Relaxed structures: P4/nmm ThOS(001) on F-43m SiC(110)

5 cells of ThOS(001) on 6 of SiC(110), with [2-10] along [001]; the film is strained by +4.0% and −1.9% in the plane and −0.8% along its normal. The learned potential PET-MAD placed the film on the substrate, for up to three pairs of terminations. DFT then relaxed up to 6 Å on each side of the interface, with the rest of the substrate held and the rest of the film rigid, and the same atoms of each slab alone.

The interface (72 C, 40 O, 40 S, 72 Si and 40 Th atoms), relaxed in r2SCAN+rVV10:
264
Lattice="0 8.7007 0 -9.2285 0 0 0 0 57.6" pbc="T T F"
C -6.155 1.129 6.989
C -3.079 1.129 6.989
C -0.002 1.129 6.989
C -6.155 5.479 6.989
C -3.079 5.479 6.989
C -0.002 5.479 6.989
Si -7.694 1.952 7.226
Si -4.618 1.952 7.226
Si -1.542 1.952 7.226
Si -7.694 6.303 7.226
Si -4.618 6.303 7.226
Si -1.542 6.303 7.226
Si -6.154 0.003 8.458
Si -3.077 0.003 8.458
Si -0.001 0.003 8.458
C -7.692 3.291 8.496
C -4.616 3.291 8.496
C -1.54 3.291 8.496
Si -6.154 4.353 8.458
Si -3.077 4.353 8.458
Si -0.001 4.353 8.458
C -7.692 7.641 8.496
C -4.616 7.641 8.496
C -1.54 7.641 8.496
C -6.154 1.085 10.04
C -3.078 1.085 10.04
C -0.002 1.085 10.04
C -6.154 5.435 10.04
C -3.078 5.435 10.04
C -0.002 5.435 10.04
Si -7.692 2.173 10.066
Si -4.616 2.173 10.066
Si -1.539 2.173 10.066
Si -7.692 6.523 10.066
Si -4.616 6.523 10.066
Si -1.539 6.523 10.066
Si -6.153 0.003 11.581
Si -3.077 0.003 11.581
Si -0.001 0.003 11.581
C -7.692 3.267 11.585
C -4.616 3.267 11.585
C -1.54 3.267 11.585
Si -6.153 4.353 11.581
Si -3.077 4.353 11.581
Si -0.001 4.353 11.581
C -7.692 7.617 11.585
C -4.616 7.617 11.585
C -1.54 7.617 11.585
C -6.152 1.088 13.119
C -3.076 1.088 13.119
C 0 1.088 13.119
Si -7.69 2.175 13.119
Si -4.614 2.175 13.119
Si -1.538 2.175 13.119
C -6.152 5.438 13.119
C -3.076 5.438 13.119
C 0 5.438 13.119
Si -7.69 6.526 13.119
Si -4.614 6.526 13.119
Si -1.538 6.526 13.119
Si -6.152 0 14.657
Si -3.076 0 14.657
Si 0 0 14.657
C -7.69 3.263 14.657
C -4.614 3.263 14.657
C -1.538 3.263 14.657
Si -6.152 4.35 14.657
Si -3.076 4.35 14.657
Si 0 4.35 14.657
C -7.69 7.613 14.657
C -4.614 7.613 14.657
C -1.538 7.613 14.657
C -6.152 1.088 16.195
C -3.076 1.088 16.195
C 0 1.088 16.195
Si -7.69 2.175 16.195
Si -4.614 2.175 16.195
Si -1.538 2.175 16.195
C -6.152 5.438 16.195
C -3.076 5.438 16.195
C 0 5.438 16.195
Si -7.69 6.526 16.195
Si -4.614 6.526 16.195
Si -1.538 6.526 16.195
Si -6.152 0 17.734
Si -3.076 0 17.734
Si 0 0 17.734
C -7.69 3.263 17.734
C -4.614 3.263 17.734
C -1.538 3.263 17.734
Si -6.152 4.35 17.734
Si -3.076 4.35 17.734
Si 0 4.35 17.734
C -7.69 7.613 17.734
C -4.614 7.613 17.734
C -1.538 7.613 17.734
C -9.227 1.095 19.266
C -6.154 1.094 19.274
C -3.077 1.088 19.28
Si -7.692 2.184 19.285
Si -4.609 2.18 19.282
Si -1.54 2.179 19.276
C -6.151 5.439 19.263
C -3.077 5.435 19.276
C -0.004 5.434 19.277
Si -7.696 6.521 19.271
Si -4.611 6.522 19.267
Si -1.541 6.528 19.274
Si 0 0.014 20.802
C -7.683 3.272 20.824
C -4.606 3.269 20.83
C -1.543 3.254 20.811
Si -0.006 4.337 20.815
Si -6.15 4.353 20.793
Si -3.062 4.358 20.832
C -7.706 7.603 20.81
C -4.616 7.606 20.803
C -1.536 7.613 20.808
Si -6.162 8.688 20.788
Si -3.081 8.686 20.81
C -9.213 1.152 22.326
C -6.145 5.477 22.297
C -6.162 1.14 22.356
C -3.087 1.072 22.385
Si -7.69 2.243 22.427
Si -4.609 2.168 22.365
Si -1.569 2.159 22.37
C -3.055 5.446 22.373
C -0.015 5.398 22.377
Si -7.713 6.501 22.372
Si -4.593 6.511 22.361
Si -1.5 6.518 22.372
Si -6.139 8.483 23.573
Si -9.157 8.649 23.714
C -4.687 3.349 23.848
Si -0.109 4.17 23.813
Si -6.225 4.414 23.777
C -7.679 7.634 23.84
C -1.4 7.633 23.825
C -4.6 7.651 23.833
Si -2.998 8.497 23.77
C -1.625 3.132 23.902
C -7.69 3.381 23.963
Si -3.056 4.358 23.968
S -4.715 2.631 25.524
S -6.225 5.764 25.575
S -8.658 1.123 25.654
S -0.666 4.866 25.845
S -2.847 8.4 26.025
Th -1.867 2.208 26.639
Th -7.451 3.669 26.8
Th -3.69 5.52 26.813
Th -0.071 7.332 26.795
Th -5.575 0.229 26.888
O -2.774 3.808 28.049
O -6.541 1.949 28.093
O -4.707 7.23 28.112
O -7.412 8.07 28.052
O -0.947 0.325 28.211
O -3.845 1.232 28.199
O -0.063 2.901 28.157
O -5.539 4.572 28.189
O -8.291 5.515 28.187
O -1.867 6.431 28.163
Th -8.387 1.15 29.494
Th -4.662 2.908 29.517
Th -0.935 4.668 29.471
Th -6.514 6.327 29.486
Th -2.792 8.181 29.466
S -5.582 0.291 30.559
S -1.891 2.031 30.559
S -7.428 3.771 30.559
S -3.737 5.512 30.559
S -0.045 7.252 30.559
S -8.35 1.162 32.424
S -4.659 2.903 32.424
S -0.967 4.643 32.424
S -6.505 6.383 32.424
S -2.813 8.123 32.424
Th -5.583 0.29 33.503
Th -1.892 2.03 33.503
Th -7.429 3.771 33.503
Th -3.737 5.511 33.503
Th -0.046 7.251 33.503
O -0.969 0.291 34.832
O -3.737 1.161 34.847
O -6.506 2.031 34.832
O -0.046 2.901 34.847
O -2.814 3.771 34.832
O -5.583 4.641 34.847
O -8.351 5.511 34.832
O -1.892 6.381 34.847
O -4.66 7.252 34.832
O -7.429 8.121 34.847
Th -8.35 1.162 36.174
Th -4.659 2.902 36.174
Th -0.968 4.642 36.174
Th -6.505 6.382 36.174
Th -2.813 8.122 36.174
S -5.582 0.291 37.255
S -1.891 2.031 37.255
S -7.428 3.771 37.255
S -3.737 5.512 37.255
S -0.045 7.252 37.255
S -8.35 1.162 39.121
S -4.659 2.903 39.121
S -0.967 4.643 39.121
S -6.505 6.383 39.121
S -2.813 8.123 39.121
Th -5.583 0.29 40.2
Th -1.892 2.03 40.2
Th -7.429 3.771 40.2
Th -3.737 5.511 40.2
Th -0.046 7.251 40.2
O -0.969 0.291 41.528
O -3.737 1.161 41.543
O -6.506 2.031 41.528
O -0.046 2.901 41.543
O -2.814 3.771 41.528
O -5.583 4.641 41.543
O -8.351 5.511 41.528
O -1.892 6.381 41.543
O -4.66 7.252 41.528
O -7.429 8.121 41.543
Th -8.35 1.162 42.871
Th -4.659 2.902 42.871
Th -0.968 4.642 42.871
Th -6.505 6.382 42.871
Th -2.813 8.122 42.871
S -5.582 0.291 43.952
S -1.891 2.031 43.952
S -7.428 3.771 43.952
S -3.737 5.512 43.952
S -0.045 7.252 43.952
S -8.35 1.162 45.817
S -4.659 2.903 45.817
S -0.967 4.643 45.817
S -6.505 6.383 45.817
S -2.813 8.123 45.817
Th -5.588 0.292 46.892
Th -1.897 2.032 46.892
Th -7.434 3.772 46.892
Th -3.742 5.512 46.892
Th -0.051 7.252 46.892
O -0.968 0.293 48.208
O -3.737 1.162 48.226
O -6.505 2.033 48.208
O -0.046 2.902 48.226
O -2.813 3.773 48.208
O -5.583 4.642 48.226
O -8.35 5.513 48.208
O -1.891 6.382 48.226
O -4.659 7.253 48.208
O -7.428 8.122 48.226
Th -8.354 1.159 49.525
Th -4.663 2.899 49.525
Th -0.972 4.639 49.525
Th -6.509 6.379 49.525
Th -2.817 8.12 49.525
S -5.588 0.293 50.648
S -1.897 2.033 50.648
S -7.434 3.773 50.648
S -3.743 5.513 50.648
S -0.051 7.253 50.648

The strained slab of P4/nmm ThOS(001) alone (40 O, 40 S and 40 Th atoms), relaxed in r2SCAN+rVV10:
120
Lattice="0 8.7007 0 -9.2285 0 0 0 0 38.4" pbc="T T F"
S -8.363 1.168 6.701
S -4.671 2.908 6.701
S -0.98 4.649 6.701
S -6.517 6.389 6.701
S -2.826 8.129 6.701
Th -5.595 0.298 7.838
Th -1.903 2.038 7.838
Th -7.44 3.778 7.838
Th -3.749 5.518 7.838
Th -0.058 7.258 7.838
O -0.979 0.298 9.156
O -3.748 1.168 9.186
O -6.516 2.038 9.156
O -0.056 2.909 9.186
O -2.825 3.779 9.156
O -5.593 4.649 9.186
O -8.362 5.519 9.156
O -1.902 6.389 9.186
O -4.671 7.259 9.156
O -7.439 8.129 9.186
Th -8.362 1.168 10.495
Th -4.671 2.908 10.495
Th -0.98 4.648 10.495
Th -6.517 6.389 10.495
Th -2.825 8.129 10.495
S -5.593 0.298 11.569
S -1.902 2.038 11.569
S -7.439 3.779 11.569
S -3.748 5.519 11.569
S -0.056 7.259 11.569
S -8.361 1.17 13.435
S -4.67 2.91 13.435
S -0.978 4.65 13.435
S -6.515 6.39 13.435
S -2.824 8.13 13.435
Th -5.594 0.298 14.514
Th -1.902 2.038 14.514
Th -7.44 3.778 14.514
Th -3.748 5.518 14.514
Th -0.057 7.258 14.514
O -0.98 0.298 15.843
O -6.517 2.038 15.843
O -2.825 3.778 15.843
O -8.362 5.519 15.843
O -4.671 7.259 15.843
O -3.748 1.168 15.858
O -0.057 2.908 15.858
O -5.594 4.648 15.858
O -1.902 6.388 15.858
O -7.439 8.129 15.858
Th -8.361 1.169 17.185
Th -4.67 2.909 17.185
Th -0.978 4.649 17.185
Th -6.516 6.389 17.185
Th -2.824 8.129 17.185
S -5.593 0.298 18.266
S -1.902 2.038 18.266
S -7.439 3.779 18.266
S -3.748 5.519 18.266
S -0.056 7.259 18.266
S -8.361 1.17 20.131
S -4.67 2.91 20.131
S -0.978 4.65 20.131
S -6.515 6.39 20.131
S -2.824 8.13 20.131
Th -5.594 0.298 21.21
Th -1.902 2.038 21.21
Th -7.44 3.778 21.21
Th -3.748 5.518 21.21
Th -0.057 7.258 21.21
O -0.98 0.298 22.539
O -6.517 2.038 22.539
O -2.825 3.778 22.539
O -8.362 5.519 22.539
O -4.671 7.259 22.539
O -3.748 1.168 22.554
O -0.057 2.908 22.554
O -5.594 4.648 22.554
O -1.902 6.388 22.554
O -7.439 8.129 22.554
Th -8.361 1.169 23.881
Th -4.67 2.909 23.881
Th -0.978 4.649 23.881
Th -6.516 6.389 23.881
Th -2.824 8.129 23.881
S -5.593 0.298 24.962
S -1.902 2.038 24.962
S -7.439 3.779 24.962
S -3.748 5.519 24.962
S -0.056 7.259 24.962
S -8.361 1.17 26.828
S -4.67 2.91 26.828
S -0.978 4.65 26.828
S -6.515 6.39 26.828
S -2.824 8.13 26.828
Th -5.599 0.299 27.903
Th -1.907 2.039 27.903
Th -7.445 3.779 27.903
Th -3.753 5.519 27.903
Th -0.062 7.26 27.903
O -0.978 0.3 29.219
O -3.748 1.169 29.236
O -6.516 2.04 29.219
O -0.057 2.909 29.236
O -2.824 3.78 29.219
O -5.594 4.649 29.236
O -8.361 5.521 29.219
O -1.902 6.389 29.236
O -4.67 7.261 29.219
O -7.439 8.129 29.236
Th -8.365 1.166 30.536
Th -4.674 2.906 30.536
Th -0.983 4.646 30.536
Th -6.52 6.387 30.536
Th -2.828 8.127 30.536
S -5.599 0.3 31.659
S -1.908 2.04 31.659
S -7.445 3.78 31.659
S -3.754 5.521 31.659
S -0.062 7.261 31.659
